Relaxed point defects in Cd5ZnO6 (C2/m)

Each is one defect in a periodic cell, named by the atoms that it adds and removes. Nearby atoms may have rearranged, and its site needn't be the most stable one. Unless it was free, the lattice is the bulk crystal's, which may come from another functional.

One interstitial Si atom (Cd30O36SiZn6), relaxed in r2SCAN with the lattice free:
73
Lattice="0.0091 -9.9883 -0.0042 6.7189 -14.9864 5.4573 2.8984 -14.9786 16.3978" pbc="T T T"
O 0.964 -8.387 1.343
O 0.995 -11.519 1.41
O 0.768 -4.978 1.531
Cd 1.831 -13.279 2.779
Zn 1.932 -10.008 2.75
Cd 1.844 -6.694 2.773
O 2.88 -14.976 4.127
O 2.845 -11.543 4.071
O 2.827 -8.453 4.052
Cd 3.886 -16.737 5.359
Cd 6.676 -14.992 5.434
Cd 3.9 -13.237 5.362
Cd 0.999 -8.305 5.445
Cd 6.727 -21.617 5.529
Cd 3.843 -19.98 5.502
Cd 6.714 -18.325 5.511
Cd 1.005 -11.682 5.451
O 1.956 -16.673 6.737
O 1.951 -13.306 6.747
O 4.683 -14.986 6.806
O 4.793 -21.603 6.866
O 4.786 -18.387 6.894
O 1.625 -9.995 7.025
Zn 2.774 -14.988 7.339
Cd 5.778 -23.347 8.163
Zn 5.716 -19.97 8.201
Cd 2.882 -18.324 8.197
Cd 5.766 -16.618 8.163
Cd 2.884 -11.662 8.197
O 1.635 -14.999 9.141
O 6.884 -24.973 9.456
O 6.598 -21.599 9.48
O 3.952 -19.99 9.489
O 6.583 -18.36 9.498
O 3.888 -16.389 9.53
O 3.88 -13.6 9.53
Si 3.095 -14.998 9.879
Cd 7.533 -19.983 10.811
Cd 4.813 -21.579 10.975
Cd 1.988 -19.979 11.009
Cd 4.806 -18.378 10.988
Cd 5.382 -24.982 11.269
O 2.892 -14.996 11.523
O 5.782 -26.81 12.337
O 5.756 -23.138 12.315
O 2.982 -18.43 12.441
O 2.991 -21.514 12.451
O 5.738 -19.988 12.49
Cd 6.785 -28.326 13.721
Cd 3.929 -23.246 13.739
Cd 6.773 -21.651 13.715
Zn 3.928 -19.988 13.777
Cd 3.926 -16.741 13.753
Zn 6.902 -25.01 13.902
O 5.078 -24.996 14.794
O 7.717 -26.622 15.067
O 7.703 -23.353 15.059
O 4.839 -21.559 15.095
O 4.837 -18.454 15.073
Cd 5.722 -26.618 16.442
Cd 5.709 -23.38 16.406
Cd 5.659 -19.987 16.565
Cd 8.431 -31.947 16.715
Cd 8.479 -28.005 16.718
O 6.654 -28.364 17.896
O 6.615 -24.951 17.86
O 6.769 -31.384 18.044
Cd 7.7 -33.364 19.227
Cd 7.686 -26.579 19.218
Zn 7.437 -29.927 19.286
O 8.597 -28.557 20.243
O 8.816 -34.996 20.479
O 8.7 -31.619 20.463
